Relaxed point defects in BiAu2 (Fd-3m)

Each is one defect in a periodic cell, named by the atoms that it adds and removes. Nearby atoms may have rearranged, and its site needn't be the most stable one. Unless it was free, the lattice is the bulk crystal's, which may come from another functional.

One Bi vacancy (Au32Bi15), relaxed in r2SCAN+rVV10:
47
Lattice="-7.9792 0 7.9792 0 -7.9792 7.9792 15.9583 15.9583 -15.9583" pbc="T T T"
Bi 12.875 12.875 -11.063
Au 9.977 9.977 -7.976
Au 11.966 11.966 -7.976
Bi 12.993 8.949 -7.009
Bi 8.949 12.993 -7.009
Au 9.977 7.982 -5.981
Au 7.982 9.977 -5.981
Bi 6.982 6.982 -4.987
Au 9.985 5.955 -4.001
Au 11.966 7.982 -3.993
Au 5.955 9.985 -4.001
Au 7.982 11.966 -3.993
Bi 5.014 5.014 -2.965
Bi 8.949 8.949 -2.965
Au 3.986 1.998 -1.998
Au 1.998 3.986 -1.998
Au 9.985 3.978 -2.024
Au 7.984 5.98 -1.999
Au 5.98 7.984 -1.999
Au 3.978 9.985 -2.024
Bi 6.982 2.993 -0.997
Bi 2.993 6.982 -0.997
Au 0.004 0.004 0.004
Au 2.006 2.006 0.03
Au 3.978 3.978 0.03
Au 5.98 5.98 0.004
Bi 4.895 1.089 1.089
Bi 1.089 4.895 1.089
Au 3.986 -1.998 1.998
Au 2.006 0.03 2.006
Au 0.03 2.006 2.006
Au -1.998 3.986 1.998
Au 5.955 3.978 2.006
Au 3.978 5.955 2.006
Bi -0.997 -0.997 2.992
Au 1.998 -1.998 3.986
Au 3.978 0.03 3.978
Au -1.998 1.998 3.986
Au 0.03 3.978 3.978
Bi 1.089 1.089 4.895
Au -0.003 -1.992 5.987
Au -1.992 -0.003 5.987
Bi -0.997 -4.987 6.982
Bi -4.987 -0.997 6.982
Au -1.992 -1.992 7.976
Au -0.003 -0.003 7.976
Bi -4.987 -4.987 10.971
